Relaxed surfaces of Ta4N5 (I4/m)

Miller indices refer to the conventional cell with roughly a = 6.8 Å, c = 4.3 Å. A slab's termination, or an adsorbate's site, needn't be the most stable one. Unless it was free, the lattice is the bulk crystal's, which may come from another functional.

A (130) slab (25 N and 20 Ta atoms), relaxed in PBEsol:
45
Lattice="4.257 0 0 2.1285 10.7873 0 0 0 23.7085" pbc="T T F"
N 4.257 2.131 7.353
N 2.129 4.36 7.397
N 2.129 0.076 7.473
N 4.257 6.355 7.473
N 2.129 8.679 7.474
Ta 2.129 6.7 7.612
Ta 4.257 4.224 7.685
Ta 2.129 10.67 7.679
Ta 2.129 2.187 7.761
Ta 2.129 8.559 9.581
Ta 2.129 0.063 9.67
N 2.129 2.148 9.728
Ta 2.129 4.258 9.706
N 4.257 4.319 9.652
N 2.129 6.396 9.691
Ta 4.257 6.574 9.703
N 2.129 10.772 9.723
N 4.257 8.7 9.796
Ta 2.129 2.103 11.807
N 4.257 2.232 11.826
Ta 4.257 4.442 11.765
N 2.129 8.651 11.83
Ta 4.257 0.054 11.901
N 2.129 4.294 11.878
N 4.257 6.472 11.854
Ta 4.257 8.503 11.944
N 4.257 10.713 11.882
N 4.257 4.245 13.912
N 4.257 0.01 13.98
Ta 4.257 2.094 14.038
N 2.129 2.173 13.986
Ta 4.257 6.371 14.005
N 2.129 6.549 14.017
Ta 2.129 8.687 14.003
Ta 2.129 4.386 14.128
N 4.257 8.626 14.056
Ta 2.129 10.758 15.947
Ta 2.129 2.275 16.03
Ta 4.257 8.721 16.024
Ta 2.129 6.244 16.097
N 4.257 2.082 16.236
N 2.129 4.266 16.235
N 4.257 6.59 16.235
N 2.129 8.585 16.312
N 2.129 0.026 16.356

A (001) slab (25 N and 20 Ta atoms), relaxed in PBEsol:
45
Lattice="6.8225 0 0 0 6.8225 0 0 0 23.4141" pbc="T T F"
N 0 0 7.243
N 4.062 1.271 7.361
N 1.271 2.761 7.361
N 5.551 4.062 7.361
N 2.761 5.551 7.361
Ta 2.03 0.805 7.581
Ta 6.017 2.03 7.581
Ta 0.805 4.793 7.581
Ta 4.793 6.017 7.581
Ta 4.096 1.484 9.538
Ta 1.484 2.726 9.538
Ta 5.339 4.096 9.538
Ta 2.726 5.339 9.538
N 2.066 0.634 9.595
N 6.188 2.066 9.595
N 3.411 3.411 9.601
N 0.634 4.756 9.595
N 4.756 6.188 9.595
N 0 0 11.707
Ta 1.944 0.74 11.707
N 4.039 1.289 11.707
Ta 6.083 1.944 11.707
N 1.289 2.783 11.707
N 5.534 4.039 11.707
Ta 0.74 4.879 11.707
N 2.783 5.534 11.707
Ta 4.879 6.083 11.707
N 2.066 0.634 13.819
N 6.188 2.066 13.819
N 3.411 3.411 13.813
N 0.634 4.756 13.819
N 4.756 6.188 13.819
Ta 4.096 1.484 13.876
Ta 1.484 2.726 13.876
Ta 5.339 4.096 13.876
Ta 2.726 5.339 13.876
Ta 2.03 0.805 15.833
Ta 6.017 2.03 15.833
Ta 0.805 4.793 15.833
Ta 4.793 6.017 15.833
N 4.062 1.271 16.053
N 1.271 2.761 16.053
N 5.551 4.062 16.053
N 2.761 5.551 16.053
N 0 0 16.171

A (100) slab (30 N and 24 Ta atoms), relaxed in PBEsol:
54
Lattice="4.257 0 0 0 13.6449 0 0 0 25.1337" pbc="T T F"
N 0 0.197 7.595
N 2.129 8.896 8.03
N 2.129 2.203 8.115
Ta 0 2.011 8.274
Ta 0 8.919 8.341
N 0 4.16 8.619
N 0 10.858 8.706
Ta 2.129 10.788 9.045
Ta 2.129 4.061 9.066
Ta 0 12.889 9.183
N 2.129 6.158 9.363
Ta 0 6.009 9.557
N 2.129 12.903 9.558
Ta 2.129 8.141 10.131
N 0 1.239 10.152
Ta 2.129 1.402 10.199
N 0 8.209 10.214
N 2.129 3.393 10.889
N 2.129 10.213 10.893
N 0 5.506 11.517
N 0 12.36 11.497
Ta 2.129 5.419 11.576
Ta 2.129 12.247 11.617
N 2.129 7.433 12.239
N 2.129 0.59 12.285
Ta 0 0.749 12.309
Ta 0 7.576 12.279
Ta 2.129 2.662 12.825
N 0 2.822 12.849
Ta 2.129 9.48 12.855
N 0 9.623 12.895
Ta 0 4.809 13.517
N 2.129 4.697 13.637
N 2.129 11.55 13.617
Ta 0 11.637 13.557
N 0 0.018 14.245
N 0 6.843 14.24
Ta 0 2.009 14.934
N 2.129 8.847 14.92
N 2.129 2.173 14.982
Ta 0 8.915 15.002
N 0 4.153 15.575
Ta 2.129 11.048 15.577
N 0 10.899 15.771
Ta 2.129 4.167 15.95
Ta 0 6.268 16.089
Ta 0 12.996 16.068
N 2.129 6.198 16.428
N 2.129 12.896 16.514
Ta 2.129 8.137 16.793
Ta 2.129 1.401 16.86
N 0 1.208 17.018
N 0 8.16 17.104
N 2.129 3.215 17.539

A (100) slab (15 N and 12 Ta atoms), relaxed in PBEsol with the first 9 atoms held:
27
Lattice="4.257 0 0 0 6.8225 0 0 0 24.5084" pbc="T T F"
N 2.129 2.088 10.861
Ta 0 1.941 10.952
N 0 4.037 11.559
Ta 2.129 4.127 11.706
Ta 0 6.107 12.177
N 2.129 6.197 12.324
Ta 2.129 1.47 12.931
N 0 1.323 13.022
N 2.129 3.411 13.647
N 0 5.529 7.436
Ta 2.129 5.561 7.748
N 2.129 0.743 8
Ta 0 0.629 8.399
N 0 2.729 8.789
Ta 2.129 2.639 8.93
Ta 0 4.757 9.485
N 2.129 4.81 9.615
N 0 6.789 10.251
N 0 5.514 14.341
Ta 2.129 5.429 14.368
N 2.129 0.685 14.95
Ta 0 0.741 15.317
Ta 2.129 2.787 15.507
N 0 2.735 15.865
Ta 0 4.812 16.259
N 2.129 4.643 16.432
N 0 6.636 16.918

A (101) slab (15 N and 12 Ta atoms), relaxed in PBEsol:
27
Lattice="5.2729 0 0 0.8592 5.2024 0 0 0 25.0728" pbc="T T F"
N 3.644 4.676 7.57
Ta 5.309 3.635 8.113
N 1.74 2.38 8.153
Ta 3.3 1.122 8.596
N 5.202 0.04 8.886
Ta 2.539 4.105 9.231
N 4.377 2.887 9.656
Ta 0.806 1.56 9.974
N 2.677 0.507 10.4
N 1.776 3.192 11.081
Ta 3.652 2.16 11.479
N 5.332 0.878 11.863
Ta 2.696 4.87 12.106
N 4.414 3.745 12.536
Ta 0.858 2.619 12.967
N 2.637 1.409 13.21
Ta 4.316 0.127 13.593
N 1.779 4.297 13.992
N 5.291 1.779 14.673
Ta 1.889 0.726 15.099
N 4.45 4.602 15.417
Ta 1.016 3.384 15.842
N 2.766 2.247 16.187
Ta 4.668 1.165 16.477
N 1.815 5.11 16.92
Ta 3.518 3.854 16.96
N 5.184 2.813 17.502

A (231) slab (30 N and 24 Ta atoms), relaxed in PBEsol:
54
Lattice="5.2729 0 0 -0.9768 10.8665 0 0 0 24.9238" pbc="T T F"
N 4.513 1.616 7.546
N 3.625 4.496 7.932
Ta 1.087 8.444 7.924
N 2.624 7.341 8.061
Ta 0.797 0.604 8.236
N 1.626 10.263 8.351
Ta -0.122 3.307 8.458
Ta 4.165 6.25 8.585
N 1.726 2.241 8.773
N 0.806 5.161 9.167
Ta 3.427 1.06 9.288
N -0.064 7.961 9.517
Ta 2.514 3.928 9.686
N 4.243 10.849 9.849
Ta 1.807 6.862 10.02
N 4.399 2.87 10.188
Ta 0.722 9.789 10.376
N 3.547 5.706 10.512
N 2.485 8.633 10.981
Ta 0.049 4.606 11.151
N 2.626 0.596 11.296
Ta 4.292 7.538 11.383
N 1.695 3.491 11.613
Ta 3.507 10.332 11.699
N 0.836 6.396 11.927
Ta 3.408 2.433 11.97
N -0.03 9.215 12.358
N -0.087 1.255 12.566
N 4.319 4.074 12.996
Ta 1.747 8.037 12.954
Ta 1.648 0.138 13.225
N 3.46 6.978 13.311
Ta 0.863 2.932 13.54
N 2.529 9.874 13.628
Ta -0.166 5.864 13.773
N 2.671 1.836 13.943
N 1.609 4.763 14.412
Ta 4.433 0.681 14.548
N 0.757 7.6 14.736
Ta 3.348 3.608 14.904
N -0.065 10.487 15.075
Ta 2.641 6.542 15.238
N -0.053 2.509 15.407
Ta 1.728 9.41 15.636
N 4.349 5.309 15.757
N 3.429 8.229 16.151
Ta 0.991 4.219 16.339
Ta 0.005 7.162 16.466
N 3.53 0.206 16.573
Ta 4.359 9.866 16.688
N 2.531 3.129 16.863
Ta 4.068 2.025 17
N 1.53 5.973 16.992
N 0.642 8.853 17.378

A (301) slab (30 N and 24 Ta atoms), relaxed in PBEsol with the first 21 atoms held:
54
Lattice="6.8225 0 0 3.4112 7.2396 0 0 0 27.8381" pbc="T T F"
Ta 4.127 6.325 11.62
N 6.822 3.755 11.913
Ta 2.696 1.185 12.207
N 8.91 5.927 12.365
Ta 4.881 3.418 12.544
N 0.625 0.894 12.752
N 2.786 3.131 13.08
Ta 5.353 0.607 13.288
N 4.735 5.338 13.468
Ta 7.538 2.84 13.626
N 3.411 0.27 13.919
Ta 2.696 4.94 14.213
N 5.499 2.442 14.37
Ta 4.881 7.172 14.55
N 7.448 4.648 14.758
N 9.608 6.886 15.086
Ta 5.353 4.362 15.294
N 1.323 1.853 15.474
Ta 7.538 6.595 15.631
N 3.411 4.025 15.925
Ta 6.107 1.455 16.218
N 1.139 1.29 7.681
N 3.215 3.476 8.035
Ta 6.149 1.045 8.47
Ta 8.245 3.184 8.599
N 4.091 0.648 8.697
N 6.13 2.915 9.088
Ta 2.141 0.44 9.248
Ta 4.082 2.689 9.507
N 8.047 5.073 9.453
N 0.01 0.021 9.929
Ta 6.125 4.643 10.244
N 2.076 2.215 10.28
Ta 8.192 6.824 10.521
N 4.052 4.392 10.78
N 6.185 6.578 11.144
Ta 1.966 4.098 11.317
N 4.69 1.593 11.468
N 5.49 6.246 16.357
Ta 8.237 3.687 16.543
N 4.063 1.177 16.75
N 6.136 3.383 17.119
Ta 2.015 1.042 17.392
N 8.234 5.628 17.448
Ta 4.043 3.118 17.589
N 6.777 0.543 17.935
Ta 6.073 5.308 18.026
N 2.017 2.755 18.459
Ta 4.587 0.073 18.677
N 4.102 4.915 18.74
Ta 8.944 4.689 19.074
N 6.079 7.172 19.237
Ta 4.057 6.792 19.409
N 9.04 6.473 20.202
